Relaxed structures: amorphous Hf65Ta27Zr8 oxide

A learned potential made each cell by melting and quenching, and DFT then relaxed it at 0 K.

A cell of the glass, with its volume free (Hf21O68Ta8Zr3), relaxed in r2SCAN+rVV10:
100
Lattice="10.7876 0 0 0 10.7876 0 0 0 10.7876" pbc="T T T"
Zr 2.009 7.054 0.135
O 10.763 10.284 0.106
O 7.946 7.139 0.661
O 5.837 5.442 0.825
O 8.169 2.405 0.855
O 8.171 10.71 0.937
O 3.258 2.146 1.044
O 2.875 9.533 1.111
O 0.119 1.92 1.247
Hf 1.748 0.512 1.267
Hf 7.553 4.509 1.257
O 9.667 4.627 1.407
Hf 4.537 3.881 1.552
O 5.882 8.494 1.588
O 3.317 5.512 1.785
O 9.544 8.614 1.875
O 1.329 7.317 2.114
O 5.425 0.642 2.227
Ta 7.293 1.153 2.248
O 6.356 3.168 2.194
Hf 4.344 9.547 2.373
Hf 7.74 8.096 2.565
O 0.744 10.203 2.731
Hf 10.423 3.237 2.79
O 7.498 5.929 2.858
O 2.906 0.448 3.042
O 1.082 4.588 3.167
Ta 2.266 6.001 3.265
O 7.736 10.207 3.318
O 8.692 2.15 3.372
Hf 10.779 8.383 3.484
O 4.164 3.389 3.557
O 3.719 7.99 3.552
O 0.72 1.983 3.98
Zr 4.409 1.493 4.1
O 9.1 7.51 4.177
O 6.497 1.432 4.334
Ta 1.285 0.295 4.374
O 6.681 8.113 4.422
O 4.995 10.092 4.403
O 1.202 7.155 4.559
Zr 7.468 6.17 4.827
O 9.684 3.935 4.909
O 3.212 5.649 4.917
O 6.762 4.202 4.965
O 0.187 9.753 5.088
Hf 6.944 10.233 5.204
Hf 7.962 2.618 5.279
Hf 4.752 8.185 5.287
O 2.887 0.588 5.423
Hf 4.793 4.434 5.834
O 5.595 6.37 5.794
O 4.216 2.458 6.02
O 9.969 1.629 6.146
Hf 1.898 6.592 6.369
O 7.529 0.95 6.475
O 8.488 9.351 6.529
O 0.921 4.903 6.558
Ta 10.43 3.46 6.677
O 8.267 6.257 6.729
O 3.378 7.966 6.742
O 5.806 9.406 6.738
O 0.136 7.529 6.844
O 1.439 2.641 7.118
Ta 2.993 1.487 7.212
O 8.555 3.514 7.182
O 3.542 5.166 7.349
O 5.918 3.99 7.439
Ta 9.269 7.792 7.425
Hf 9.188 0.311 7.514
O 1.793 10.749 7.502
O 4.448 0.744 8.222
Hf 7.378 4.961 8.203
Hf 4.099 6.99 8.424
Hf 1.897 4.389 8.542
O 10.596 4.149 8.639
O 2.027 6.463 8.566
O 10.015 9.319 8.62
Hf 6.115 10.161 8.737
O 3.161 2.796 8.81
O 6.023 6.338 8.803
O 10.492 1.114 8.89
O 9.082 6.775 9.033
O 7.97 0.558 9.066
Ta 1.063 10.216 9.155
O 4.934 8.665 9.27
O 1.928 8.676 9.593
O 7.416 8.785 9.602
O 8.131 4.553 10.032
O 2.286 0.617 10.078
Ta 4.186 1.668 10.141
Hf 10.105 5.319 10.293
O 5.459 0.329 10.419
O 3.938 6.771 10.411
O 5.198 3.158 10.507
O 1.383 4.999 10.488
Hf 9.356 1.138 10.648
Hf 6.033 7.359 10.632
Hf 9.24 8.564 10.624
O 10.738 7.199 10.698

A cell of the glass, with its volume free (Hf21O71Ta10Zr2), relaxed in r2SCAN+rVV10:
104
Lattice="10.922 0 0 0 10.922 0 0 0 10.922" pbc="T T T"
O 2.135 0.08 0.186
O 1.442 5.111 0.33
Zr 3.405 6.003 0.297
Ta 2.286 9.065 0.422
Hf 3.975 2.694 0.554
O 8.921 7.139 0.564
O 3.898 8.086 0.627
O 1.891 2.835 0.957
O 0.503 8.451 1.195
O 5.766 3.214 1.284
O 7.707 9.388 1.607
Hf 1.607 1.092 1.927
Ta 7.763 2.746 1.865
O 3.634 4.348 1.911
O 7.462 4.934 1.913
O 5.14 6.339 1.877
O 3.735 1.236 2.026
O 10.697 5.574 2.011
O 2.453 6.585 2.123
O 10.836 0.071 2.323
O 2.782 9.504 2.301
O 8.008 0.972 2.362
Hf 1.579 4.641 2.524
Ta 8.962 5.979 2.496
O 9.438 3.062 2.628
Ta 5.501 4.627 2.72
Hf 4.028 7.821 2.746
Ta 10.558 9.081 2.941
O 5.272 9.451 2.886
O 9.2 7.77 3.082
O 1.031 2.618 3.428
O 6.698 3.153 3.539
Zr 7.232 10.181 3.521
Ta 4.006 10.895 3.571
Hf 9.85 1.338 3.73
O 2.101 0.358 3.79
O 9.307 10.141 3.927
O 5.805 0.713 3.963
O 8.992 5.29 4.191
O 0.802 8.455 4.215
O 4.454 4 4.279
O 6.181 5.739 4.311
O 1.504 5.318 4.352
O 3.624 7.038 4.61
O 8.208 1.162 4.946
O 3.839 1.533 5.007
O 3.894 9.763 5.133
Hf 5.661 2.401 5.183
O 0.127 0.752 5.331
Hf 1.886 1.847 5.29
O 6.81 9.37 5.276
Hf 1.627 7.012 5.408
Hf 7.686 5.38 5.721
Hf 4.542 5.511 5.692
O 9.832 3.031 5.858
O 8.307 7.191 5.987
O 7.158 3.428 6.128
Hf 5.33 9.886 6.425
O 0.035 6.279 6.467
Ta 8.462 1.956 6.63
O 1.699 3.429 6.554
O 6.435 0.971 6.76
O 4.453 3.696 6.824
O 10.02 9.005 6.842
O 6.044 5.968 6.912
O 1.77 8.594 6.904
Hf 0.459 10.401 6.9
O 2.201 0.621 6.953
O 2.919 6.046 6.953
Hf 10.871 4.333 7.105
Ta 9.447 7.393 7.463
O 9.438 0.582 7.566
O 8.878 5.109 7.611
O 4.859 8.294 7.591
O 4.599 0.026 8.054
Hf 3.025 4.143 8.163
Hf 2.986 7.798 8.323
O 7.586 2.483 8.452
O 10.121 3.046 8.609
O 7.981 7.897 8.63
O 1.166 4.796 8.692
Hf 6.15 6.955 8.78
O 0.66 10.848 8.839
Hf 2.785 0.502 8.938
Hf 6.196 1.005 8.884
O 10.492 7.067 9.049
O 2.202 2.449 9.15
O 4.2 6.439 9.288
Ta 8.423 4.066 9.424
O 2.967 9.443 9.467
Hf 9.756 0.459 9.635
O 7.014 5.26 9.571
O 7.517 10.765 9.753
O 4.621 1.455 10.045
O 3.787 4.203 10.124
Hf 0.647 3.384 10.228
O 1.901 7.369 10.217
O 6.251 8.14 10.397
O 9.69 9.604 10.399
O 9.892 4.757 10.477
Ta 7.981 8.767 10.826
O 10.674 1.684 10.899
O 8.047 2.82 10.891
Hf 10.91 6.631 10.874

A cell of the glass, with its volume free (Hf21O68Ta8Zr3), relaxed in r2SCAN+rVV10:
100
Lattice="10.6638 0 0 0 10.6638 0 0 0 10.6638" pbc="T T T"
O 2.293 10.478 0.076
O 1.631 2.812 0.162
O 4.121 1.766 0.271
O 3.678 7.895 0.376
O 7.505 0.311 0.511
O 5.112 9.956 0.489
O 6.555 2.754 0.644
O 1.6 5.492 0.684
O 9.021 2.907 0.83
Ta 3.557 5.947 0.773
O 6.788 8.125 0.789
O 3.903 4.103 0.873
Hf 7.224 6.223 1.115
O 9.491 6.365 1.157
Zr 5.769 0.994 1.519
O 10.546 10.361 1.567
Hf 2.766 2.497 1.941
O 5.17 6.51 1.912
Hf 5.007 8.512 1.959
O 7.183 4.682 2.42
Hf 0.465 5.765 2.387
Ta 8.3 3.148 2.497
O 4.094 0.83 2.706
O 2.792 6.218 2.765
O 1.532 3.861 2.933
O 0.59 7.648 2.933
O 6.201 9.771 2.985
O 6.814 1.945 3.119
O 7.641 7.079 3.135
O 3.392 9.064 3.114
O 1.714 1.194 3.224
O 9.616 4.484 3.181
Ta 10.547 0.167 3.32
O 9.793 1.979 3.408
O 4.009 3.178 3.368
O 9.038 9.994 3.921
O 5.289 5.012 4.215
Hf 2.121 7.797 4.151
Ta 3.1 0.122 4.255
Hf 7.406 8.877 4.319
Zr 3.043 4.718 4.367
O 1.176 9.768 4.39
Ta 6.889 5.852 4.484
O 0.813 5.662 4.572
Hf 5.624 2.874 4.651
Hf 10.661 3.513 4.691
O 7.536 3.814 4.773
O 6.123 7.428 5.09
O 4.426 1.193 5.39
O 1.83 3.434 5.503
O 3.239 6.474 5.463
O 8.896 7.749 5.579
O 3.302 9.363 5.574
O 1.901 0.9 5.926
O 9.599 2.241 5.999
O 4.294 3.743 5.995
O 7.038 9.842 6.089
O 9.648 4.621 6.168
Hf 10.372 6.48 6.226
O 1.267 7.803 6.16
O 6.679 2.166 6.399
O 7.305 5.505 6.519
Hf 3.055 2.42 6.77
Ta 7.969 3.591 6.792
Hf 1.639 9.732 6.771
O 10.215 10.106 6.875
Hf 8.566 8.957 7.282
Hf 5.893 0.459 7.414
Ta 2.935 6.709 7.384
O 1.49 5.47 7.467
O 4.741 6.462 7.643
Zr 10.318 1.374 7.702
O 3.731 0.758 8.025
O 9.785 7.298 7.958
O 1.282 2.592 8.137
O 2.727 8.481 8.141
O 8.889 2.784 8.314
O 7.159 7.994 8.328
O 7.776 0.026 8.356
O 6.732 4.036 8.408
Hf 6.515 6.09 8.394
O 1.238 0.031 8.577
O 3.509 3.29 8.737
O 5.352 9.595 8.695
O 6.098 1.703 9.041
Hf 1.589 4.466 9.425
O 10.426 5.143 9.415
O 3.006 5.923 9.424
Hf 2.499 1.508 9.574
O 9.86 0.922 9.7
Hf 3.654 9.368 9.74
Hf 5.214 3.431 9.91
O 7.98 6.171 9.882
O 9.078 8.884 9.873
Hf 8.03 1.87 9.966
Ta 9.872 6.852 9.953
Hf 7.02 9.406 9.954
O 0.742 7.969 10.209
O 5.556 5.524 10.262
Hf 0.189 9.905 10.332

A cell of the glass, with its volume free (Hf21O68Ta8Zr3), relaxed in r2SCAN+rVV10:
100
Lattice="10.7128 0 0 0 10.7128 0 0 0 10.7128" pbc="T T T"
O 0.756 0.882 0.013
Hf 10.658 3.419 0.253
O 9.026 4.616 0.37
O 6.62 9.196 0.501
Hf 4.76 2.753 0.856
O 3.206 1.455 0.994
O 5.679 6.613 1.013
O 5.955 1.164 1.434
O 9.036 2.131 1.38
O 0.835 5.04 1.355
O 4.081 9.68 1.437
O 1.292 8.87 1.495
Zr 1.766 0.073 1.646
Hf 7.775 0.303 1.636
Ta 1.182 6.963 1.599
Hf 7.665 7.652 1.644
O 3.533 4.094 1.734
Hf 7.985 3.965 1.844
O 8.867 9.327 1.89
O 0.895 2.684 2.096
O 5.99 3.923 2.089
O 2.86 6.435 2.33
O 10.193 7.102 2.519
Hf 4.796 5.59 2.558
O 7.755 5.819 2.564
O 0.117 0.134 2.881
Hf 4.78 0.12 2.99
Hf 1.953 4.248 3.007
O 6.499 9.715 3.011
Hf 10.094 2.009 3.268
O 9.307 3.948 3.391
O 2.762 10.564 3.441
O 8.177 1.174 3.53
Hf 10.113 8.983 3.526
O 4.81 1.929 3.806
O 8.115 7.786 3.779
O 5.241 6.98 4.01
O 0.8 5.578 4.115
Hf 9.275 5.902 4.175
O 1.384 8.439 4.168
O 3.841 4.75 4.271
O 1.926 2.972 4.638
Zr 6.476 8.523 4.716
O 4.662 9.79 4.833
O 9.156 9.846 5.064
O 10.262 1.561 5.184
O 10.09 7.609 5.247
Ta 2.65 9.604 5.195
Hf 3.86 2.687 5.309
Hf 8.291 0.967 5.623
Hf 1.252 6.786 5.636
O 3.113 7.64 5.607
O 2.919 0.902 5.688
Hf 4.474 6.041 5.804
O 6.779 6.023 5.807
O 6.78 10.326 5.908
O 9.489 5.208 5.987
O 0.964 10.042 6.127
O 8.16 2.792 6.238
Hf 1.162 1.635 6.355
O 4.992 3.986 6.367
O 2.536 5.468 6.616
O 5.604 8.072 6.619
Hf 9.972 9.108 6.802
Ta 5.19 10.32 7.037
O 5.213 1.54 7.079
O 0.386 3.36 7.112
O 3.468 9.684 7.09
O 9.188 0.273 7.41
Zr 9.136 3.928 7.523
Ta 6.965 6.768 7.499
O 0.312 7.348 7.547
O 8.072 8.36 7.462
O 2.88 2.745 7.62
O 5.356 5.606 7.994
O 1.111 0.841 8.218
Ta 5.368 3.348 8.202
Hf 1.823 4.412 8.222
O 7.123 3.371 8.404
O 8.446 5.887 8.362
O 5.908 10.016 8.796
O 0.031 5.087 9.03
O 9.896 9.097 8.999
Ta 10.103 6.898 9.222
O 6.203 7.52 9.245
Hf 10.055 0.65 9.267
O 9.709 2.584 9.28
O 3.205 5.4 9.36
Hf 2.565 1.49 9.49
Hf 7.774 9.144 9.462
O 4.552 2.159 9.573
O 3.371 10.354 9.7
Ta 4.852 6.12 9.88
O 1.71 3.264 9.957
O 5.453 4.306 10.216
O 8.346 0.167 10.324
O 3.732 7.697 10.261
Ta 4.667 9.275 10.436
O 0.75 7.116 10.452
O 8.615 7.504 10.518

A cell of the glass, with its volume free (Hf21O71Ta10Zr2), relaxed in r2SCAN+rVV10:
104
Lattice="10.7757 0 0 0 10.7757 0 0 0 10.7757" pbc="T T T"
O 10.405 2.772 0.06
O 3.019 5.823 0.135
O 4.361 8.087 0.146
Hf 1.282 1.493 0.178
O 10.686 5.438 0.353
O 5.158 1.734 0.514
O 1.443 7.815 0.513
Hf 7.092 1.105 0.661
O 4.997 4.351 0.786
O 7.592 3.157 0.868
O 9.481 9.053 0.955
O 6.598 7.604 1.117
Hf 4.804 6.338 1.219
Hf 9.371 4.103 1.276
O 0.163 0.585 1.534
O 2.6 9.734 1.5
Hf 1.402 6.126 1.612
Hf 0.524 9.273 1.726
O 2.752 1.383 1.814
O 6.921 10.134 1.773
Hf 4.035 2.903 2.055
O 2.428 4.327 2.314
O 3.22 6.817 2.515
O 0.169 7.513 2.558
O 7.845 1.379 2.66
O 10.155 2.985 2.719
O 8.473 5.417 2.66
Ta 6.638 8.611 2.705
Ta 3.373 10.594 2.989
Hf 9.778 1.106 3.095
O 4.859 1.088 3.233
O 5.81 3.517 3.217
O 5.679 6.543 3.193
O 4.792 9.113 3.189
O 0.459 5.376 3.439
O 8.219 8.183 3.534
O 10.554 9.982 3.494
Hf 6.951 5.026 3.931
Hf 9.676 6.841 3.913
O 3.288 3.012 4.093
O 2.413 9.025 4.087
O 2.148 0.68 4.15
Zr 6.534 1.826 4.209
Ta 1.903 4.377 4.279
Hf 3.834 7.513 4.309
O 7.955 3.29 4.891
O 7.375 0.176 5.119
O 10.065 1.07 5.098
Hf 0.893 10.077 5.146
O 2.658 5.908 5.153
O 8.186 6.06 5.239
O 10.5 8.114 5.244
O 0.625 3.535 5.334
O 5.572 8.043 5.515
O 4.182 10.553 5.627
Hf 3.264 1.693 5.732
O 5.642 5.279 5.65
O 5.425 2.402 5.994
Hf 9.629 2.839 5.985
O 1.472 0.985 6.374
O 3.25 7.941 6.365
O 3.175 3.631 6.516
O 7.999 8.632 6.575
Zr 7.004 6.604 6.849
Ta 4.717 9.223 6.836
Ta 7.832 10.556 6.876
Ta 4.996 4.017 6.955
O 0.427 6.357 7.139
O 0.957 9.379 7.099
Hf 9.959 8.094 7.182
O 8.632 1.531 7.303
Ta 2.321 6.514 7.346
O 6.099 10.61 7.593
O 3.53 1.327 7.768
O 9.898 3.741 7.801
O 8.732 6.452 7.838
O 6.587 4.768 7.929
O 3.911 5.532 7.969
O 9.446 9.999 7.982
O 5.756 7.902 8.097
Hf 1.763 0.214 8.152
O 3.626 9.607 8.388
O 1.528 4.889 8.772
O 2.299 7.548 8.812
O 0.462 1.485 8.956
O 4.735 3.346 8.971
Hf 10.219 5.532 8.984
Hf 9.232 2.336 9.214
O 10.332 7.737 9.241
Hf 4.815 1.031 9.323
O 6.973 2.114 9.418
Ta 3.14 4.491 9.638
O 7.899 8.562 9.664
O 8.627 4.449 9.861
Ta 9.612 9.443 9.935
O 2.919 0.435 10.043
Hf 6.535 4.131 10.013
Ta 6.126 8.238 9.967
O 5.956 6.16 10.127
O 0.777 10.018 10.132
O 5.822 10.203 10.133
O 8.763 0.501 10.291
Hf 2.715 8.974 10.274
O 2.569 3.081 10.686

A cell of the glass, with its volume free (Hf21O68Ta8Zr3), relaxed in r2SCAN+rVV10:
100
Lattice="10.7548 0 0 0 10.7548 0 0 0 10.7548" pbc="T T T"
Ta 6.265 4.396 0.09
O 0.289 5.991 0.147
Ta 2.596 2.328 0.294
O 7.525 5.672 0.32
O 2.757 0.375 0.357
O 6.836 2.36 0.438
O 4.456 2.771 0.506
O 7.853 9.903 0.737
Hf 9.241 6.72 0.776
O 9.544 3.666 0.878
O 2.385 4.244 0.864
O 4.692 5.823 1.065
O 6.006 8.168 1.095
O 3.266 8.675 1.136
O 9.963 8.578 1.18
O 0.932 2.257 1.328
Hf 9.617 1.829 1.65
Hf 0.467 4.424 1.587
O 5.231 0.289 2.009
Ta 5.821 2.05 2.096
O 5.868 4.039 2.129
Ta 4.643 7.458 2.09
Hf 3.329 10.376 2.206
Hf 3.788 4.463 2.392
O 8.13 7.334 2.449
Ta 8.516 9.315 2.425
O 10.126 5.858 2.507
O 7.768 1.906 2.622
O 9.772 10.739 2.843
O 3.764 2.36 2.888
O 3 6.321 2.946
O 1.721 10.674 3.226
O 10.033 2.843 3.49
O 1.566 4.336 3.464
O 5.569 6.867 3.629
O 4.158 9.052 3.551
O 7.081 9.58 3.615
O 7.878 4.947 3.887
O 9.659 8.456 4.002
O 5.953 2.042 4.14
Ta 9.079 6.566 4.061
O 1.536 8.02 4.303
O 4.414 4.443 4.405
Hf 0.382 9.839 4.363
Hf 8.105 2.948 4.451
Ta 1.848 6.111 4.563
Hf 6.428 0.143 4.872
Zr 0.594 3.068 5.037
Hf 6.147 5.535 4.971
O 10.668 6.089 4.962
Hf 4.068 2.515 5.07
O 8.126 1.09 5.301
Hf 3.299 8.736 5.338
O 2.205 1.873 5.366
O 7.844 6.795 5.617
O 4.539 0.533 5.7
O 10.56 0.526 5.714
O 3.163 6.781 5.82
O 9.503 3.571 5.877
O 6.74 3.692 5.886
O 1.732 4.611 5.923
O 1.832 9.883 5.95
O 9.021 8.854 6.628
O 6.781 10.329 6.734
O 5.445 5.736 6.828
O 4.594 8.782 6.861
Hf 8.9 0.032 6.974
O 4.027 3.291 7.005
Hf 1.358 0.632 7.203
O 0.639 2.577 7.219
Ta 8.454 7.267 7.545
Hf 5.948 3.876 7.731
O 8.363 5.346 7.725
Hf 5.022 10.742 7.704
Hf 2.189 3.942 7.794
Hf 9.51 3.724 7.879
O 10.345 7.135 7.919
O 8.749 1.842 8.025
Hf 4.373 7.035 8.024
O 5.915 1.824 8.064
O 6.681 7.645 8.288
O 2.511 7.985 8.325
O 10.7 10.581 8.301
O 3.034 10.748 8.335
O 0.391 4.694 8.576
O 2.83 5.63 8.586
O 8.165 10.202 8.913
Hf 1.044 6.693 9.092
O 2.27 2.49 9.267
O 7.38 3.567 9.253
O 5.27 5.011 9.35
Hf 7.413 1.362 9.511
O 4.616 8.316 9.604
O 5.815 10.643 9.604
O 8.704 7.853 9.791
Hf 2.82 9.307 9.857
Zr 6.658 8.816 10.022
O 0.932 8.684 10.07
Zr 9.826 9.72 10.099
O 9.429 0.934 10.633
